Relaxed surfaces of Sr2Sb2O7 (Imma)

Miller indices refer to the conventional cell with roughly a = 7.4 Å, b = 10.3 Å, c = 7.7 Å. A slab's termination, or an adsorbate's site, needn't be the most stable one. Unless it was free, the lattice is the bulk crystal's, which may come from another functional.

A (110) slab (56 O, 16 Sb and 16 Sr atoms), relaxed in r2SCAN+rVV10 with the first 38 atoms held:
88
Lattice="7.4556 0 0 -0.4729 13.1752 0 0 0 27.5158" pbc="T T F"
O 3.715 2.856 11.732
O 5.397 5.209 11.69
O -0.25 9.443 11.732
O 1.433 11.797 11.69
Sr 0.131 0.079 12.243
Sr 3.859 0.079 12.243
Sb 1.877 3.373 12.243
Sb 5.605 3.373 12.243
Sr -0.105 6.667 12.243
Sr 3.623 6.667 12.243
Sb 1.64 9.96 12.243
Sb 5.368 9.96 12.243
O 5.812 1.537 12.797
O 0.039 3.89 12.754
O 1.848 8.124 12.797
O 3.53 10.477 12.754
O 1.823 1.717 13.322
O 5.314 8.305 13.322
O 2.424 4.577 13.758
O 5.916 11.165 13.758
O 5.233 3.77 14.194
O 1.269 10.357 14.194
O 3.525 0.16 14.719
O 7.016 6.748 14.719
O 4.149 6.363 14.761
O 0.185 12.95 14.761
Sb 1.999 1.203 15.272
Sr 5.727 1.203 15.272
Sr 0.017 4.497 15.272
Sb 3.745 4.497 15.272
Sr 1.763 7.791 15.272
Sb 5.491 7.791 15.272
Sb -0.219 11.085 15.272
Sr 3.509 11.085 15.272
O 0.474 2.246 15.826
O 3.341 2.631 15.783
O 3.965 8.834 15.826
O 6.833 9.219 15.783
O 2.065 8.945 7.887
O 1.41 1.497 8.156
O 5.045 7.958 8.269
O 3.154 4.561 8.492
O 6.785 11.264 8.579
O 0.349 4.137 8.747
O 4.007 10.732 8.73
Sr -0.186 8.897 8.929
Sr 1.704 11.77 9.025
Sr 5.367 5.688 9.079
Sb 3.516 8.788 9.103
Sr 3.524 2.299 9.178
Sb 0.124 2.248 9.304
Sb 1.738 5.515 9.309
Sb 5.27 12.064 9.35
O 4.209 0.055 9.489
O 0.211 6.611 9.586
O 6.91 0.469 9.792
O 3.06 6.897 9.791
O 5.928 2.954 10.167
O 2.068 9.579 10.355
O 1.369 2.152 10.797
O 4.771 8.794 10.774
O 1.885 5.016 11.192
O 5.38 11.701 11.254
O 2.226 5.24 16.279
O 5.758 11.913 16.31
O 1.151 11.009 16.662
O 5.019 4.431 16.773
O 5.633 7.256 17.178
O 2.241 0.686 17.341
O 0.043 5.146 17.697
O 3.527 11.802 17.775
O 1.669 7.491 17.906
O 5.566 0.901 18.061
Sb 1.915 5.603 18.172
Sb 1.602 12.064 18.201
Sb 5.443 12.207 18.207
Sr 3.906 2.642 18.311
Sb 5.666 5.641 18.44
Sr 3.807 8.691 18.445
Sr 0.087 2.477 18.459
Sr -0.156 8.832 18.645
O 3.711 6.1 18.772
O -0.169 12.795 18.761
O 1.999 3.893 19.001
O 5.556 10.506 18.982
O 5.695 3.898 19.268
O 1.658 10.573 19.342
O 6.217 6.961 19.679

A (001) slab (42 O, 12 Sb and 12 Sr atoms), relaxed in r2SCAN+rVV10:
66
Lattice="7.4642 0 0 0 10.3691 0 0 0 27.9959" pbc="T T F"
O 1.548 6.054 7.633
O 5.916 6.054 7.633
Sr 3.732 4.906 8.052
Sb 0 5.222 8.35
O 1.398 3.646 8.657
O 6.067 3.646 8.657
O 3.732 2.813 9.541
Sr 1.872 7.845 9.932
Sr 5.592 7.845 9.932
O 0 6.038 10.038
O 0 9.094 10.047
Sb 1.886 2.78 10.295
Sb 5.579 2.78 10.295
O 3.732 5.956 10.273
O 3.732 9.45 10.326
O 0 2.522 10.895
O 2.206 1.264 11.416
O 5.258 1.264 11.416
O 2.122 4.08 11.664
O 5.342 4.08 11.664
Sr 0 10.345 11.932
Sb 3.732 10.361 11.992
Sb 3.732 5.313 12.084
Sr 0 5.479 12.266
O 2.257 6.547 12.614
O 5.208 6.547 12.614
O 2.195 9.239 12.596
O 5.27 9.239 12.596
O 0 7.861 13.299
O 3.732 0.984 13.663
O 3.732 4.272 13.712
Sr 1.866 2.6 13.998
Sr 5.598 2.6 13.998
Sb 1.866 7.924 13.998
Sb 5.598 7.924 13.998
O 0 0.984 14.333
O 0 4.272 14.284
O 3.732 7.861 14.697
O 1.476 6.547 15.382
O 5.989 6.547 15.382
O 1.538 9.239 15.399
O 5.927 9.239 15.399
Sr 3.732 5.479 15.729
Sb 0 5.313 15.912
Sb 0 10.361 16.004
Sr 3.732 10.345 16.064
O 1.61 4.08 16.332
O 5.854 4.08 16.332
O 1.526 1.264 16.579
O 5.938 1.264 16.579
O 3.732 2.522 17.101
Sb 1.846 2.78 17.701
Sb 5.618 2.78 17.701
O 0 5.956 17.723
O 0 9.45 17.67
O 3.732 9.094 17.949
O 3.732 6.038 17.957
Sr 1.86 7.845 18.064
Sr 5.605 7.845 18.064
O 0 2.813 18.454
O 2.335 3.646 19.339
O 5.13 3.646 19.339
Sb 3.732 5.222 19.646
Sr 0 4.906 19.943
O 2.184 6.054 20.363
O 5.28 6.054 20.363

A (110) slab (28 O, 8 Sb and 8 Sr atoms), relaxed in r2SCAN+rVV10 with the first 19 atoms held:
44
Lattice="7.4556 0 0 -3.4913 6.5876 0 0 0 27.0795" pbc="T T F"
O 3.193 1.945 11.732
O 0.326 2.33 11.69
Sb 3.597 0.079 12.243
Sr 7.324 0.079 12.243
Sb 1.851 3.373 12.243
Sr 5.579 3.373 12.243
O 3.376 4.416 12.797
O 0.509 4.801 12.754
O 5.085 0.806 13.322
O -1.215 6.586 13.758
O 1.674 2.859 14.194
O 5.663 3.039 14.719
O -0.109 0.686 14.761
Sb 1.728 1.203 15.272
Sb 5.456 1.203 15.272
Sr -0.017 4.497 15.272
Sr 3.711 4.497 15.272
O 3.566 1.72 15.783
O 1.758 5.955 15.826
O 2.64 4.357 7.87
O 5.497 0.768 8.333
O 1.874 0.722 8.588
Sr 3.645 2.334 8.845
O 0.078 5.059 8.807
Sr 0.021 2.324 9.073
Sb 1.992 5.606 9.17
Sb -1.726 5.599 9.375
O 5.443 3.717 9.654
O 3.854 6.06 9.852
O 2.008 3.916 10.343
O 4.946 0.091 10.841
O -1.416 5.888 11.291
O -1.76 6.131 16.369
O 1.213 2.39 16.778
O 5.803 1.612 17.363
O -0.607 4.215 17.783
O 4.052 4.51 18.059
Sr 3.426 2.232 18.285
Sb -0.019 2.363 18.302
Sb -1.894 5.683 18.251
Sr 1.813 5.609 18.41
O 0.255 0.448 18.878
O -0.407 6.571 19.042
O 1.388 3.195 19.315

A (100) slab (42 O, 12 Sb and 12 Sr atoms), relaxed in r2SCAN+rVV10 with the first 22 atoms held:
66
Lattice="7.6884 0 0 0 10.3691 0 0 0 25.0797" pbc="T T F"
Sb 0 0 11.432
Sr 3.844 0 11.432
O 6.008 0.948 11.432
O 2.672 2.592 11.432
O 6.008 4.237 11.432
Sb 0 5.185 11.432
Sr 3.844 5.185 11.432
O 1.68 6.132 11.432
O 5.017 7.777 11.432
O 1.68 9.421 11.432
O 0.532 1.232 12.949
O 0.532 3.952 12.949
O 7.157 6.417 12.949
O 7.157 9.137 12.949
Sb 1.922 2.592 13.298
Sr 5.766 2.592 13.298
Sr 1.922 7.777 13.298
Sb 5.766 7.777 13.298
O 3.313 1.232 13.648
O 3.313 3.952 13.648
O 4.376 6.417 13.648
O 4.376 9.137 13.648
O 5.44 0.818 7.362
O 5.44 4.366 7.362
O 2.248 6.003 7.362
O 2.248 9.551 7.362
Sr 0 0 7.662
Sr 0 5.185 7.662
O 1.213 2.592 7.751
O 6.475 7.777 7.751
Sb 3.844 0 7.907
Sb 3.844 5.185 7.907
O 3.408 1.284 9.267
O 3.408 3.9 9.267
O 4.281 6.469 9.267
O 4.281 9.085 9.267
Sb 1.873 2.592 9.552
Sr 5.898 2.592 9.562
Sr 1.79 7.777 9.562
Sb 5.815 7.777 9.552
O 0.525 1.182 9.881
O 0.525 4.003 9.881
O 7.163 6.366 9.881
O 7.163 9.187 9.881
O 1.067 2.592 15.045
O 6.621 7.777 15.045
O 5.506 0.99 15.226
O 5.506 4.194 15.226
O 2.182 6.175 15.226
O 2.182 9.379 15.226
Sr 0 0 15.309
Sb 3.844 0 15.266
Sr 0 5.185 15.309
Sb 3.844 5.185 15.266
O 3.241 1.283 16.71
O 3.241 3.902 16.71
O 4.448 6.468 16.71
O 4.448 9.086 16.71
Sb 1.734 2.592 16.88
Sb 5.955 7.777 16.88
Sr 5.766 2.592 17.121
Sr 1.923 7.777 17.121
O 0.436 1.284 17.38
O 0.436 3.901 17.38
O 7.252 6.468 17.38
O 7.252 9.085 17.38

A (103) slab (70 O, 20 Sb and 20 Sr atoms), relaxed in r2SCAN+rVV10 with the first 35 atoms held:
110
Lattice="10.3691 0 0 5.1845 11.8379 0 0 0 28.1134" pbc="T T F"
O 12.961 9.722 11.816
O 0.948 1.579 12.548
O 4.237 1.579 12.548
O 6.417 7.073 12.708
O 9.137 7.073 12.708
Sr 2.592 3.422 12.925
Sb 7.777 3.422 12.925
Sr 5.185 9.341 12.925
Sr 10.369 9.341 12.925
O 11.601 11.609 13.142
O 14.321 11.609 13.142
O 4.237 5.266 13.302
O 11.317 5.266 13.302
O 7.777 8.96 14.034
Sb 5.185 1.033 14.137
Sb 10.369 1.033 14.137
O 6.417 2.64 14.127
O 9.137 2.64 14.127
Sb 7.777 6.952 14.137
Sr 12.961 6.952 14.137
O 6.417 11.264 14.147
O 9.137 11.264 14.147
O 7.777 4.944 14.24
O 4.237 8.638 14.972
O 11.317 8.638 14.972
O 1.232 2.295 15.132
O 3.952 2.295 15.132
Sr 5.185 4.563 15.349
Sr 10.369 4.563 15.349
Sb 7.777 10.482 15.349
Sr 12.961 10.482 15.349
O 6.417 6.831 15.566
O 9.137 6.831 15.566
O 6.132 0.488 15.726
O 9.421 0.488 15.726
O 10.941 11.068 7.625
O 15.193 11.054 7.635
O 11.819 4.779 7.845
Sr 7.758 0.366 7.967
Sr 10.805 7.179 8.04
Sb 2.55 1.059 8.202
O 9.099 8.96 8.458
O 6.996 2.63 8.639
O 8.495 2.631 8.665
Sb 10.208 10.375 9.209
O 2.851 2.704 9.291
O 12.931 6.647 9.349
O 3.874 0.277 9.381
Sb 2.48 4.681 9.391
O 4.059 9.029 9.444
O 11.657 8.965 9.391
Sb 5.164 10.625 9.402
O 1.206 0.494 9.511
Sr 7.722 4.727 9.54
O 9.613 6.296 10.013
O 6.104 6.375 10.112
O 9.117 -0.001 10.308
O 11.605 11.752 10.259
Sr 5.301 2.18 10.371
Sr 7.869 8.125 10.407
Sr 10.15 2.291 10.459
Sb 13.033 8.218 10.522
O 4.001 4.54 10.624
O 11.584 4.411 10.829
O 6.289 9.966 10.786
O 9.396 10.024 10.948
O 7.794 1.881 11.683
O 6.395 4.184 11.742
O 9.1 4.267 11.737
Sb 5.173 5.843 11.683
Sb 10.411 5.84 11.713
Sr 7.814 11.735 11.707
Sb 12.91 11.703 11.698
O 3.943 7.426 11.806
O 11.641 7.412 11.766
Sr 7.784 2.226 16.232
Sb 2.561 2.149 16.543
O 2.737 4.181 16.468
Sb 10.383 8.056 16.531
O 11.592 6.432 16.589
O 4 6.471 16.569
Sb 5.205 8.074 16.581
O 6.405 9.718 16.561
O 9.115 9.673 16.576
O 2.574 0.144 16.692
O 9.27 3.806 17.272
O 11.554 9.398 17.398
O 6.279 3.823 17.459
Sb 2.668 5.69 17.772
O 4.122 9.322 17.758
O 3.994 1.986 17.901
O 1.199 2.217 17.92
Sr 7.845 5.735 17.874
Sr 10.151 0.078 18
Sr 10.603 11.73 17.959
O 6.23 7.559 18.154
O 9.516 7.619 18.248
Sr 7.746 9.213 18.538
O 12.964 11.254 18.555
Sb 5.056 3.303 18.806
Sb 12.842 9.326 18.823
Sb 10.229 3.501 18.902
O 12.911 7.271 18.926
O 11.744 4.823 18.976
O 4.072 4.907 19.031
O 9.638 1.88 19.604
O 9.277 4.918 19.814
O 5.779 2.104 19.977
Sr 10.829 6.798 20.163
O 11.741 9.178 20.334
